Relaxed structures: Ta3Sb on amorphous ZrO2

The learned potential PET-MAD made the oxide and the electrode by melting and quenching. DFT then relaxed the atoms toward forces of 0.1 eV/Å.

A periodic stack of oxide and electrode (O84Sb15Ta43Zr42), relaxed in r2SCAN:
184
Lattice="10.5 0 0 0 10.5 0 0 0 27.2635" pbc="T T T"
O 8.365 0.489 0.155
Zr 4.685 5.751 0.156
Zr 0.986 5.719 0.348
O 6.614 5.045 0.355
Zr 3.13 2.007 0.457
Zr 9.152 9.002 0.869
O 7.871 7.285 1.004
Zr 9.866 2.053 1.133
O 3.168 10.375 1.107
O 0.386 3.914 1.258
O 0.102 7.453 1.272
Zr 6.56 0.718 1.384
O 4.861 7.653 1.504
O 10.469 0.043 1.588
O 4.98 2.23 1.6
O 7.73 2.47 1.68
O 4.665 5.154 2.14
O 7.517 9.523 2.13
Zr 6.513 4.074 2.184
O 1.926 5.662 2.276
O 2.318 2.008 2.397
O 2.412 8.251 2.487
Zr 1.782 10.2 2.606
Zr 6.992 7.59 2.735
Zr 3.678 6.759 3.076
O 10.083 2.412 3.22
O 7.392 5.534 3.23
Zr 1.171 3.824 3.311
Zr 0.585 7.21 3.299
O 5.863 0.594 3.425
O 8.893 7.566 3.526
Zr 4.141 1.952 3.617
O 10.357 5.324 3.852
O 0.477 9.207 3.913
O 5.813 3.362 4.021
O 5.369 7.411 4.135
O 2.995 0.166 4.165
O 3.094 3.682 4.244
O 2.244 6.672 4.605
O 8.864 0.361 4.67
Zr 8.738 6.015 4.951
Zr 6.841 0.256 5.159
Zr 9.536 2.262 5.27
O 0.902 3.061 5.333
O 8.57 4.056 5.437
O 4.294 1.709 5.638
O 7.561 8.762 5.562
O 10.307 7.261 5.734
Zr 9.955 9.415 5.681
Zr 6.404 3.83 5.859
O 6.875 5.951 5.984
O 7.312 1.971 6.067
Zr 5.808 7.783 6.169
O 3.732 8.088 6.226
Zr 3.359 10.298 6.195
Zr 2.908 3.286 6.279
O 1.479 9.297 6.325
O 5.404 9.873 6.274
Zr 1.898 7.235 6.522
O 10.205 0.895 6.776
O 4.692 4.114 6.77
O 2.023 5.105 7.081
O 2.391 1.468 7.276
Ta 0.753 1.595 8.307
Sb 10.097 8.778 8.706
Ta 1.464 4.76 8.918
Sb 9.384 3.603 9.003
Sb 7.331 7.805 9.02
Sb 4.315 6.647 9.092
Sb 3.573 9.493 9.123
Sb 7.343 0.606 9.828
Ta 1.488 7.19 9.933
Ta 9.397 6.18 10.16
Ta 1.202 10.321 10.468
Sb 1.983 2.588 10.869
Sb 5.31 3.464 10.922
Ta 4.215 0.819 11.132
Ta 6.26 6.146 11.053
Ta 5.775 8.904 11.196
Ta 3.214 5.273 11.355
Ta 9.808 1.709 11.451
Ta 8.019 3.944 11.49
Ta 9.118 9.443 11.533
Ta 0.307 4.567 12.159
Sb 3.068 8.273 12.212
Ta 0.585 7.385 12.444
Ta 6.706 1.491 12.451
Ta 8.382 6.47 12.83
Ta 3.658 2.512 13.306
Ta 1.392 0.123 13.385
Ta 5.24 7.284 13.581
Ta 4.464 10.229 13.574
Ta 5.822 4.502 13.75
Sb 7.161 9.349 13.757
Ta 2.744 5.437 14.035
Ta 9.111 0.995 14.063
Ta 8.554 3.789 14.302
Ta 9.866 8.682 14.331
Ta 0.918 2.967 14.687
Ta 0.054 5.924 14.729
Ta 6.17 1.658 15.101
Ta 2.359 8.208 15.208
Ta 7.662 6.72 15.556
Ta 3.188 0.721 15.746
Ta 3.855 3.469 15.883
Ta 4.732 6.196 15.985
Ta 0.455 0.048 16.071
Ta 5.359 9.168 16.15
Ta 8.253 9.713 16.336
Ta 6.641 4.18 16.518
Ta 8.734 1.975 16.752
Ta 1.965 5.457 16.761
Ta 9.519 4.655 16.928
Sb 10.246 7.66 17.045
Sb 1.259 2.539 17.461
Ta 5.22 1.861 17.688
Sb 3.459 7.732 18.044
Ta 6.34 7.128 18.096
Ta 4.435 4.741 18.417
Sb 6.832 10.221 18.522
Sb 7.896 3.608 18.974
O 4.605 2.755 19.377
O 6.617 7.392 20.253
O 4.239 5.218 20.434
O 10.088 7.003 20.691
O 4.604 10.289 20.653
O 1.486 4.79 21.026
Zr 6.255 5.521 20.973
O 1.125 10.034 20.986
Zr 4.883 1.765 21.221
Zr 9.966 5.12 21.215
Zr 6.524 9.31 21.303
O 6.922 0.925 21.446
O 10.023 2.834 21.434
O 2.792 1.667 21.504
Zr 0.024 8.589 21.696
Zr 8.037 2.582 21.803
O 8.005 4.801 21.819
Zr 2.948 9.97 21.82
Zr 3.047 5.904 21.918
O 2.248 7.909 22.075
O 8.498 9.115 22.141
Zr 1.422 2.94 22.229
O 6 3.244 22.235
O 5.268 8.534 22.61
O 5.207 5.876 22.69
O 2.855 4.201 22.966
O 4.552 0.647 23.051
O 10.399 4.879 23.177
O 0.011 8.136 23.717
O 2.031 10.119 23.687
O 8.233 2.655 23.824
O 3.081 6.507 24.108
O 1.057 2.443 24.163
Zr 6.216 3.736 24.304
Zr 5.222 7.311 24.279
Zr 8.574 8.942 24.27
O 7.298 7.357 24.396
O 4.387 2.871 24.529
Zr 1.964 8.247 24.504
O 7.062 10.304 24.588
O 9.783 0.151 24.818
Zr 5.016 0.68 24.931
Zr 9.837 4.286 25.027
Zr 3.127 4.425 24.966
O 7.79 4.854 25.08
O 4.07 8.928 25.099
Zr 1.237 0.728 25.344
O 5.039 5.239 25.262
Zr 8.241 1.331 25.5
O 6.38 2.136 25.682
O 1.263 4.789 25.739
O 3.274 0.997 25.939
O 1.577 9.238 26.149
O 8.847 8.397 26.242
O 9.413 2.747 26.372
Zr 7.719 6.503 26.367
O 5.623 7.36 26.4
O 9.665 5.769 26.52
O 2.868 6.794 27.007
O 3.451 3.956 27.064
O 1.156 1.679 27.158
Zr 3.95 8.85 27.244
O 5.485 10.311 27.16

A periodic stack of oxide and electrode (O84Sb15Ta43Zr42), relaxed in r2SCAN:
184
Lattice="10.5 0 0 0 10.5 0 0 0 26.3536" pbc="T T T"
O 3.591 8.513 0.026
Zr 2.456 3.214 0.177
Zr 7.541 0.719 0.277
O 6.406 9.4 0.27
Zr 9.5 3.143 0.526
Zr 6.987 5.561 0.492
O 3.226 1.347 0.575
O 0.797 4.455 0.881
O 3.043 6.212 1.143
Zr 2.08 8.227 1.363
O 0.296 1.957 1.472
O 7.815 2.433 1.502
O 0.203 6.955 1.466
Zr 9.162 8.489 1.471
O 5.646 0.809 1.643
O 8.724 4.808 1.65
O 3.466 3.455 2.066
O 0.467 9.437 2.081
O 5.964 4.928 2.153
O 8.462 10.381 2.198
O 3.362 9.731 2.261
Zr 3.965 1.512 2.52
O 7.88 7.405 2.547
Zr 0.132 5.331 2.781
Zr 3.814 5.37 2.869
Zr 10.471 0.713 2.954
Zr 7.47 3.879 3.151
O 2.513 7.423 3.33
O 1.905 1.257 3.533
Zr 7.063 0.549 3.635
O 5.942 2.485 3.588
O 5.933 9.319 3.671
O 8.84 1.813 3.85
O 1.865 4.855 3.772
O 4.96 6.875 3.911
Zr 3.976 8.883 3.932
O 9.401 4.282 4.037
O 10.325 6.785 4.196
Zr 7.053 7.733 4.328
O 4.217 0.669 4.508
O 4.211 4.145 4.687
O 7.136 5.385 4.71
O 8.138 9.541 4.729
O 0.036 0.193 5.143
Zr 1.534 7.201 5.318
O 2.487 9.191 5.282
Zr 2.11 0.76 5.459
O 7.008 1.438 5.592
Zr 5.202 2.387 5.581
Zr 2.188 4.077 5.741
Zr 9.181 5.584 5.7
O 0.781 2.561 5.785
Zr 9.258 2.024 5.853
Zr 5.167 5.719 5.907
O 3.139 6.088 6.031
O 8.386 7.451 6.049
O 0.679 5.373 6.211
O 5.987 7.513 6.176
O 3.24 2.275 6.298
Zr 9.354 9.319 6.359
O 0.393 8.134 6.622
O 8.905 3.774 6.806
O 5.633 3.916 6.868
O 8.991 0.685 7.324
Ta 7.217 7.115 7.855
Sb 4.433 9.053 8.001
Ta 8.758 4.803 8.531
Ta 6.129 4.583 8.716
Sb 1.186 10.192 8.756
Sb 6.18 1.506 8.947
Sb 2.805 3.831 9.151
Ta 8.815 0.432 9.362
Ta 9.667 8.05 9.439
Sb 1.526 6.543 9.457
Ta 0.327 2.185 9.639
Ta 6.629 9.127 9.672
Ta 4.684 6.638 9.78
Ta 3.735 0.767 10.073
Ta 2.949 8.692 10.426
Ta 7.678 3.344 10.659
Ta 10.386 4.652 10.757
Ta 7.66 6.506 10.754
Ta 4.901 3.19 11.156
Ta 2.036 2.583 11.63
Ta 6.517 0.694 11.719
Ta 0.774 10.365 11.665
Ta 2.809 5.599 11.827
Ta 8.64 9.263 11.751
Ta 5.393 8.234 11.986
Ta 9.571 2.008 12.151
Ta 10.479 7.024 12.217
Ta 5.724 5.402 12.708
Ta 3.823 0.706 12.852
Ta 8.484 4.713 12.931
Sb 2.588 8.43 13.074
Ta 0.735 4.266 13.362
Ta 3.532 3.552 13.647
Ta 7.717 7.484 13.582
Ta 6.442 2.567 13.821
Ta 8.599 0.288 14.085
Ta 1.205 1.375 14.157
Ta 5.813 9.915 14.335
Ta 0.002 8.823 14.369
Ta 2.042 6.387 14.824
Ta 4.903 7.306 14.788
Ta 9.292 2.964 15.046
Ta 9.801 6.043 15.039
Ta 7.18 5.341 15.34
Ta 4.067 1.511 15.602
Ta 2.729 9.445 15.703
Ta 4.501 4.784 15.862
Sb 1.781 3.575 16.027
Ta 7.775 8.646 16.097
Sb 6.967 0.869 16.42
Sb 10.333 0.327 16.544
Sb 0.368 7.686 17.003
Ta 4.997 9.402 17.112
Sb 3.348 7.017 17.341
Sb 6.385 3.424 17.358
Sb 9.086 4.503 17.429
Sb 6.272 6.803 17.607
Sb 2.722 0.681 17.932
O 8.346 8.733 19.137
O 4.876 9.552 19.186
O 1.314 4.954 19.466
O 1.769 8.157 20.041
Zr 10.148 8.41 19.966
O 5.929 2.785 20.108
Zr 6.662 9.073 20.125
O 8.976 3.073 20.168
Zr 2.605 6.217 20.248
O 10.241 10.323 20.446
O 9.512 6.368 20.542
Zr 10.267 4.461 20.602
Zr 3.265 9.456 20.724
O 4.084 7.439 21.038
Zr 4.321 2.732 21.166
O 3.436 4.541 21.17
O 7.395 0.094 21.26
O 3.192 1.043 21.302
Zr 7.438 3.045 21.443
O 6.899 7.525 21.369
O 5.074 9.526 21.856
O 1.606 6.256 22.115
O 9.796 8.412 22.067
O 0.878 3.494 22.226
Zr 9.337 10.482 22.183
O 6.375 4.463 22.432
O 9.014 4.519 22.42
Zr 8.615 6.583 22.437
O 2.006 9.537 22.47
O 5.782 2.067 22.611
O 8.44 1.876 22.807
Zr 5.237 7.446 22.772
Zr 2.379 4.557 23.145
Zr 6.224 0.146 23.172
Zr 2.306 1.088 23.235
O 3.591 2.906 23.178
O 0.256 0.936 23.306
Zr 1.371 7.855 23.492
Zr 9.939 2.886 23.747
O 4.431 5.557 23.666
O 7.083 6.863 23.749
O 7.964 9.716 23.682
O 3.326 7.691 23.856
O 9.984 6.843 23.972
Zr 5.483 3.745 24.083
O 5.565 8.953 24.249
O 3.582 0.341 24.439
O 1.49 2.774 24.714
O 1.822 5.637 24.784
O 6.099 1.052 25.161
O 9.695 4.347 25.179
Zr 7.37 8.361 25.152
O 8.98 1.818 25.496
O 6.826 4.142 25.517
Zr 3.74 6.517 25.523
O 3.936 4.162 25.658
O 1.17 7.947 25.672
Zr 0.053 6.138 25.821
O 5.692 6.782 26.036
O 8.835 9.552 26.16
Zr 4.558 10.286 26.155
O 8.516 6.948 26.31

A periodic stack of oxide and electrode (O84Sb15Ta43Zr42), relaxed in r2SCAN:
184
Lattice="10.5 0 0 0 10.5 0 0 0 26.7459" pbc="T T T"
Zr 4.08 0.848 0.058
O 2.448 2.416 0.143
Zr 7.018 9.737 0.216
O 9.038 3.529 0.343
Zr 3.399 4.363 0.341
O 5.094 5.634 0.325
Zr 7.189 2.502 0.352
O 1.129 8.465 0.491
O 5.007 2.725 0.612
O 9.043 9.064 0.833
O 0.314 1.046 0.865
O 8.15 0.844 1.087
O 2.395 5.934 1.121
O 2.763 0.092 1.267
O 7.384 6.3 1.252
O 5.611 0.438 1.446
O 10.149 6.141 1.607
O 0.81 3.636 1.735
Zr 5.441 6.943 1.852
O 4.08 8.407 1.938
O 6.714 8.636 2.147
Zr 1.954 1.909 2.228
O 7.135 3.263 2.271
Zr 1.969 8.917 2.252
O 3.415 3.778 2.4
Zr 9.253 4.115 2.383
Zr 8.72 7.489 2.421
Zr 9.544 0.327 2.507
Zr 5.272 2.565 2.957
Zr 1.825 5.175 2.991
O 10.286 8.853 3.077
O 1.181 0.257 3.199
Zr 5.037 9.877 3.223
O 3.755 1.189 3.292
O 9.689 2.261 3.27
O 8.33 5.594 3.417
O 1.878 7.2 3.394
O 5.331 6.448 3.756
O 6.167 0.971 4.032
O 0.103 4.719 4.051
O 3.256 9.314 4.188
O 1.897 2.577 4.308
O 8.652 10.454 4.33
O 8.524 7.76 4.516
O 5.163 3.442 4.718
O 2.703 5.341 4.881
O 5.938 9.075 5.016
Zr 2.253 0.472 5.054
Zr 9.165 5.908 5.239
Zr 0.009 2.815 5.307
Zr 2.307 7.432 5.375
Zr 9.966 9.134 5.362
O 8.771 3.905 5.63
Zr 5.732 7.114 5.555
Zr 7.149 0.134 5.652
O 0.272 0.864 5.709
O 0.223 7.1 5.81
O 1.466 9.241 5.907
Zr 3.194 3.682 5.977
Zr 6.691 3.88 6.038
O 7.275 5.919 6.181
O 3.48 1.478 6.328
O 4.009 7.468 6.352
O 7.377 1.966 6.466
O 1.309 3.597 6.582
O 4.922 4.887 6.771
O 8.539 9.436 6.813
Ta 4.258 1.459 8.163
Ta 7.027 1.985 8.47
Ta 5.062 4.042 8.567
Ta 8.49 9.978 8.816
Sb 9.47 3.673 8.902
Sb 2.503 5.61 9.028
Ta 0.138 1.076 9.445
Sb 1.022 8.824 9.57
Ta 2.471 2.898 9.863
Sb 4.631 7.967 9.897
Ta 10.25 6.274 10.039
Ta 3.185 0.035 10.258
Ta 6.314 10.149 10.478
Ta 5.231 2.274 10.703
Ta 7.357 4.37 10.737
Ta 7.417 7.429 10.819
Ta 8.35 1.566 11.052
Ta 4.594 5.292 11.07
Ta 9.368 9.28 11.381
Ta 10.469 3.413 11.599
Ta 1.767 5.488 11.804
Ta 1.023 0.711 11.954
Ta 2.042 8.353 12.402
Ta 2.973 2.926 12.507
Ta 9.564 6.354 12.517
Ta 3.985 0.342 12.848
Ta 4.809 8.198 12.827
Ta 5.813 3.292 13.114
Sb 6.708 5.948 13.124
Ta 6.722 0.711 13.175
Ta 7.568 8.606 13.433
Ta 9.378 1.004 13.65
Ta 8.511 3.679 13.673
Ta 3.895 5.534 13.828
Ta 10.423 8.987 14.235
Ta 0.763 3.53 14.286
Sb 1.165 6.374 14.581
Ta 1.873 0.728 14.75
Ta 3.994 2.594 15.144
Ta 8.669 6.638 15.223
Ta 3.01 8.461 15.165
Ta 5.224 10.184 15.252
Ta 6.188 4.598 15.561
Ta 5.796 7.407 15.587
Ta 7.068 1.916 15.788
Ta 8.118 9.703 15.888
Ta 9.939 1.504 16.224
Ta 3.386 5.196 16.395
Sb 8.972 4.138 16.496
Sb 0.675 9.458 16.945
Sb 1.683 3.058 17.008
Sb 3.492 0.311 17.29
Sb 5.194 2.989 17.75
Sb 8.071 7.582 17.784
Sb 3.452 7.626 17.883
Ta 6.117 9.547 17.931
Sb 5.679 5.779 18.174
Sb 8.172 0.866 18.362
O 1.122 6.317 19.805
O 6.006 9.376 20.047
O 1.867 9.872 20.213
O 3.568 4.492 20.359
O 9.566 8.593 20.444
O 4.346 1.188 20.548
O 6.603 3.66 20.505
Zr 3.861 9.791 20.454
Zr 2.81 6.239 20.855
Zr 0.147 10.309 20.983
Zr 4.692 3.055 21.071
O 9.3 4.898 21.204
Zr 10.33 6.757 21.171
Zr 7.574 8.722 21.192
O 4.107 7.818 21.25
O 6.662 6.676 21.364
O 0.71 1.807 21.519
Zr 7.351 4.785 21.832
O 1.412 7.591 22.136
O 8.542 10.444 22.097
Zr 10.388 3.427 22.227
O 1.116 5.043 22.289
O 8.851 7.448 22.567
O 3.414 10.217 22.657
O 3.427 2.769 22.783
O 5.698 4.058 22.803
O 3.626 5.787 22.798
O 0.791 10.117 22.828
Zr 5.214 7.017 22.901
O 8.582 2.969 23.01
O 6.458 8.867 23.032
O 6.149 1.261 23.149
Zr 2.138 1.22 23.388
Zr 8.122 1.048 23.735
Zr 1.933 8.527 23.837
O 1.015 2.97 24.036
Zr 2.276 4.808 23.993
O 6.828 6.246 24.043
Zr 5.025 10.063 23.988
O 4.029 8.224 24.064
Zr 5.288 2.865 24.32
Zr 8.426 7.826 24.448
O 3.939 1.276 24.753
O 1.925 6.674 24.804
O 10.495 8.272 24.935
O 3.873 4.158 25.098
O 8.414 9.826 25.057
O 1.752 10.362 25.08
O 9.776 1.408 25.197
O 6.736 3.815 25.511
O 6.688 1.19 25.581
O 9.097 6.234 25.644
O 1.262 4.626 25.954
O 6.927 7.898 25.986
O 5.056 9.734 25.983
Zr 7.033 5.77 26.079
Zr 10.367 10.033 26.06
Zr 0.349 2.798 26.325
Zr 0.561 6.614 26.466

A periodic stack of oxide and electrode (O84Sb15Ta43Zr42), relaxed in r2SCAN:
184
Lattice="10.5 0 0 0 10.5 0 0 0 26.6989" pbc="T T T"
Zr 10.247 7.114 0.093
Zr 6.767 8.525 0.091
Zr 3.017 9.243 0.144
O 5.591 3.769 0.221
Zr 7.304 5.122 0.332
O 7.563 10.374 0.276
O 1.809 5.704 0.377
Zr 6.423 1.757 0.482
O 8.13 3.026 0.553
Zr 3.956 5.617 0.637
O 9.938 1.1 1.119
O 8.018 7.106 1.113
O 3.477 7.623 1.403
O 10.016 8.907 1.41
O 2.137 10.394 1.483
O 4.855 1.269 1.72
O 0.027 3.538 1.749
O 3.111 3.929 1.692
O 5.764 8.84 2.021
O 10.459 6.443 2.061
O 7.809 4.729 2.343
Zr 1.347 4.93 2.309
O 5.222 5.841 2.26
O 7.276 1.51 2.386
Zr 0.469 10.476 2.568
Zr 8.704 2.873 2.756
Zr 3.553 2.249 2.898
Zr 8.99 7.645 3.073
Zr 4.527 7.589 3.188
Zr 6.342 10.42 3.222
O 8.203 9.552 3.34
O 2.487 6.266 3.569
O 1.871 1.239 3.704
O 9.79 1.288 3.8
Zr 6.492 5.035 3.843
O 7.207 7.029 3.821
O 4.809 3.567 3.887
O 0.11 9.049 4.115
O 2.128 3.716 4.174
O 4.637 0.897 4.321
O 7.285 3.241 4.395
O 9.893 3.794 4.402
O 3.017 8.693 4.474
O 5.599 8.887 4.627
O 10.073 6.512 4.687
O 4.962 6.229 4.88
Zr 1.435 7.41 4.876
Zr 0.681 2.361 5.005
O 7.167 0.653 5.082
Zr 8.938 10.282 5.232
Zr 3.439 4.853 5.303
Zr 5.743 2.306 5.485
O 7.541 5.543 5.755
Zr 4.168 9.762 5.836
Zr 6.622 7.454 5.942
O 8.27 8.542 5.928
Zr 9.459 5.015 6.017
O 2.185 6.15 6.212
O 10.355 0.957 6.308
O 4.442 3.579 6.397
O 0.663 3.617 6.829
O 5.044 0.805 6.88
O 4.862 8.266 7
Sb 7.827 2.79 7.589
Ta 0.044 1.91 8.233
Sb 2.208 10.387 8.211
Sb 10.13 6.815 8.266
Sb 6.121 5.687 8.631
Ta 5.076 0.608 8.83
Ta 1.2 4.446 8.76
Sb 7.301 9.337 8.799
Ta 4.778 8.091 9.131
Ta 2.179 7.703 9.442
Ta 8.639 4.565 9.624
Ta 5.837 3.098 9.664
Ta 8.334 1.179 9.8
Ta 2.538 2.303 9.96
Ta 3.629 5.197 10.129
Ta 8.188 7.294 10.364
Ta 0.465 10.383 10.469
Ta 3.377 10 10.923
Ta 10.326 2.762 10.959
Ta 0.479 6.622 11.039
Sb 6.077 0.866 11.547
Ta 5.995 5.673 11.528
Ta 6.376 8.689 11.754
Ta 7.65 3.097 11.906
Ta 1.793 4.251 12.049
Ta 3.612 7.393 12.054
Ta 4.418 2.932 12.206
Ta 9.035 0.523 12.421
Ta 8.803 5.508 12.435
Ta 1.741 1.335 12.69
Ta 9.279 8.15 13.024
Ta 1.473 9.068 13.017
Ta 4.424 9.979 13.531
Ta 3.842 5.215 13.776
Ta 0.974 6.253 13.793
Ta 9.737 3.27 13.853
Ta 6.018 7.115 14.023
Ta 6.59 4.266 14.14
Ta 7.006 1.471 14.3
Ta 4.349 2.21 14.849
Ta 1.799 3.241 14.756
Ta 7.666 9.323 14.792
Ta 10.067 0.488 14.941
Ta 3.304 7.822 15.035
Ta 8.642 6.293 15.167
Ta 2.296 0.14 15.31
Ta 0.361 8.278 15.59
Ta 5.246 10.21 16.044
Sb 8.24 3.409 16.324
Sb 1.871 5.578 16.389
Sb 4.867 4.747 16.472
Sb 6.128 7.642 16.844
Sb 7.787 0.511 17.229
Sb 0.804 2.034 17.193
Sb 3.886 1.746 17.53
Sb 2.607 8.977 17.599
Sb 9.076 7.452 17.692
Ta 10.309 9.987 17.771
O 0.019 9.783 19.854
O 6.884 1.917 20.281
O 10.405 2.707 20.323
O 7.329 5.337 20.413
O 4.917 6.953 20.359
O 5.205 9.893 20.548
O 2.487 1 20.558
O 10.302 6.245 20.76
Zr 7.007 0.022 20.889
O 2.361 7.784 20.911
O 4.593 3.983 20.977
Zr 0.345 0.987 21.128
Zr 6.612 3.618 21.137
O 2.083 4.455 21.137
Zr 0.365 8.114 21.066
Zr 6.664 6.888 21.302
Zr 0.036 4.38 21.395
Zr 3.543 6.009 21.391
O 7.821 8.62 21.398
Zr 3.388 9.788 21.387
Zr 3.137 2.68 21.628
O 8.939 0.775 21.904
O 8.497 3.758 22.349
O 1.464 9.725 22.327
O 1.243 2.09 22.655
O 5.26 6.063 22.712
O 3.831 0.944 22.755
O 6.629 0.089 22.894
O 6.155 2.879 22.992
O 10.194 8.24 23.013
O 7.898 6.653 23.168
O 4.104 8.815 23.187
O 2.69 6.535 23.255
O 0.27 4.745 23.378
Zr 8 1.764 23.527
O 3.259 3.5 23.55
Zr 8.255 8.766 23.542
Zr 8.76 5.027 24.053
Zr 1.689 8.419 24.059
Zr 4.955 0.035 24.327
Zr 4.795 7.112 24.404
O 8.793 0.033 24.464
Zr 2.143 1.716 24.492
O 6.349 8.562 24.588
Zr 5.156 3.462 24.7
Zr 1.88 5.194 24.702
O 9.087 2.929 24.75
O 6.938 4.687 24.947
O 0.608 6.719 24.931
O 2.71 10.199 24.885
O 6.498 1.595 25.112
O 4.072 1.808 25.327
O 3.984 5.171 25.281
O 0.449 1.104 25.528
O 3.147 7.634 25.466
O 1.446 3.397 25.601
O 8.751 8.254 25.665
O 0.88 8.886 26.013
O 9.234 5.286 26.154
O 4.913 9.732 26.282
Zr 9.647 10.154 26.308
O 5.721 6.673 26.394
Zr 10.165 2.785 26.478

A periodic stack of oxide and electrode (O84Sb15Ta43Zr42), relaxed in r2SCAN:
184
Lattice="10.5 0 0 0 10.5 0 0 0 27.0419" pbc="T T T"
Zr 1.626 8.331 0.003
Zr 1.505 2.849 0.126
Zr 9.193 0.639 0.385
Zr 6.91 3.263 0.622
O 2.838 4.378 0.568
O 0.311 9.833 0.643
Zr 9.392 5.89 0.734
O 3.143 6.906 0.948
O 2.683 1.517 1.17
O 0.344 4.341 1.224
O 0.506 7.015 1.179
O 5.4 9.934 1.178
O 5.786 7.362 1.286
O 2.741 9.414 1.339
O 0.105 1.781 1.576
O 5.384 4.676 1.601
O 5.477 2.023 1.66
O 8.106 4.602 1.721
O 8.147 9.746 1.948
O 8.014 1.849 1.988
Zr 1.862 5.604 1.986
Zr 1.445 0.274 2.305
Zr 4.177 8.299 2.262
O 8.581 6.995 2.358
Zr 6.564 0.344 2.657
Zr 6.754 6.11 2.713
Zr 9.644 2.839 3.096
Zr 4.814 3.426 3.23
O 2.999 4.616 3.382
O 0.168 9.461 3.398
O 2.327 7.183 3.452
O 4.934 6.881 3.609
Zr 8.848 8.551 3.593
O 3.348 2.112 3.722
O 5.113 9.53 3.685
O 0.07 4.572 3.766
O 2.587 10.082 3.888
O 0.728 1.852 4.043
O 6.476 4.456 3.951
O 5.808 1.611 4.254
O 7.243 7.384 4.415
O 7.572 9.959 4.523
O 8.777 1.945 4.79
Zr 1.43 8.647 4.899
Zr 3.928 0.631 4.992
Zr 3.537 6.148 4.996
O 10.225 7.389 5.009
Zr 2.212 3.314 5.094
O 4.323 4.131 5.336
Zr 5.682 8.352 5.332
Zr 10.252 5.379 5.549
O 3.438 8.194 5.606
O 8.366 4.972 5.732
O 1.865 5.395 5.794
Zr 7.13 1.014 5.89
Zr 10.418 1.37 6.037
Zr 6.403 4.754 6.001
O 0.764 10.079 6.096
O 2.705 1.696 6.165
O 0.418 3.335 6.208
O 5.328 6.463 6.163
O 5.467 10.291 6.192
O 6.4 2.781 6.68
O 8.733 0.649 7.173
Ta 6.189 2.915 8.652
Sb 7.846 5.232 8.818
Sb 5.937 8.395 9.021
Ta 8.226 0.412 9.135
Sb 0.295 2.496 9.469
Sb 3.549 3.032 9.527
Sb 2.35 6.207 9.475
Ta 5.426 0.572 9.949
Ta 5.238 5.504 10.048
Sb 9.17 8.241 10.055
Ta 8.162 2.909 10.444
Ta 10.315 5.271 10.365
Sb 2.481 10.034 10.417
Ta 10.363 0.314 11.16
Ta 3.791 7.716 11.475
Ta 5.536 2.959 11.598
Ta 7.969 5.669 11.707
Ta 0.887 7.555 11.683
Ta 6.468 8.284 11.815
Ta 2.65 4.562 11.949
Sb 7.564 0.677 11.979
Ta 2.295 1.749 12.429
Ta 10.278 3.147 12.352
Ta 4.68 0.087 12.539
Ta 5.305 5.564 12.731
Ta 8.953 8.731 12.976
Ta 2.075 9.5 13.366
Ta 7.544 3.406 13.559
Ta 10.232 5.641 13.584
Ta 9.918 0.8 13.903
Ta 2.415 6.66 13.87
Ta 4.56 2.807 14.072
Ta 4.749 8.176 14.156
Ta 7.546 6.639 14.407
Ta 6.719 10.115 14.366
Ta 1.61 3.362 14.6
Ta 0.221 8.114 14.943
Ta 3.683 0.36 15.13
Ta 4.184 5.385 15.303
Ta 9.435 3.913 15.567
Sb 7.733 1.656 15.993
Ta 1.069 0.416 16.081
Ta 8.592 9.246 16.099
Ta 6.559 4.421 16.155
Ta 1.179 5.755 16.301
Ta 3.052 8.313 16.363
Ta 3.568 2.84 16.637
Ta 8.939 6.506 16.741
Ta 6.02 7.281 16.676
Ta 5.606 10.127 17.044
Sb 0.871 3.038 17.532
Sb 0.59 8.314 17.818
Sb 3.732 5.87 17.964
Ta 3.055 0.319 18.132
Sb 9.646 0.485 18.244
Sb 5.562 2.233 18.415
Sb 7.598 8.469 18.626
Ta 4.495 8.455 19.064
O 2.109 0.629 19.951
O 2.928 7.78 20.294
Zr 1.475 2.598 20.523
O 1.438 4.667 20.636
O 5.832 7.579 20.836
O 4.519 10.094 20.776
O 7.968 4.35 20.94
O 6.846 1.03 21.027
O 10.049 2.764 20.988
Zr 6.479 9.462 21.148
Zr 9.951 5.058 21.343
O 4.558 5.235 21.346
Zr 2.587 9.508 21.318
Zr 6.474 5.732 21.514
O 8.688 6.71 21.48
Zr 2.826 6.1 21.617
Zr 8.045 2.431 21.709
O 3.076 2.532 21.804
Zr 4.851 1.476 22.089
O 0.715 6.637 22.258
O 8.135 9.311 22.287
O 0.778 9.553 22.255
O 6.193 3.099 22.387
Zr 9.776 8.151 22.548
O 3.351 7.846 22.819
O 3.095 0.02 23.106
O 5.769 10.197 23.117
O 9.971 4.351 23.167
O 2.32 4.971 23.292
O 8.482 1.568 23.547
O 0.959 1.961 23.462
O 6.371 5.772 23.475
O 4.517 2.214 23.909
Zr 2.648 3.08 23.971
Zr 1.01 0.11 24.181
O 9.492 6.993 24.152
Zr 7.733 10.114 24.184
Zr 4.098 9.029 24.283
O 9.739 9.593 24.284
Zr 5.827 3.744 24.433
Zr 0.686 5.737 24.383
O 7.822 3.966 24.458
O 6.982 8.272 24.711
Zr 9.57 2.964 24.808
Zr 7.822 6.16 24.971
O 4.061 4.548 25.128
O 1.051 3.808 25.323
O 2.286 9.452 25.359
O 1.604 6.868 25.651
O 5.046 10.162 25.74
O 2.843 1.953 25.785
O 0.051 1.288 25.855
O 9.53 5.176 25.857
O 4.72 7.537 25.854
O 5.754 2.431 26.176
O 6.385 5.002 26.262
O 7.751 10.268 26.277
O 8.55 2.549 26.628
Zr 6.398 8.611 26.719
Zr 4.428 5.641 26.775
O 7.979 7.131 26.793
Zr 4.387 1.128 26.944
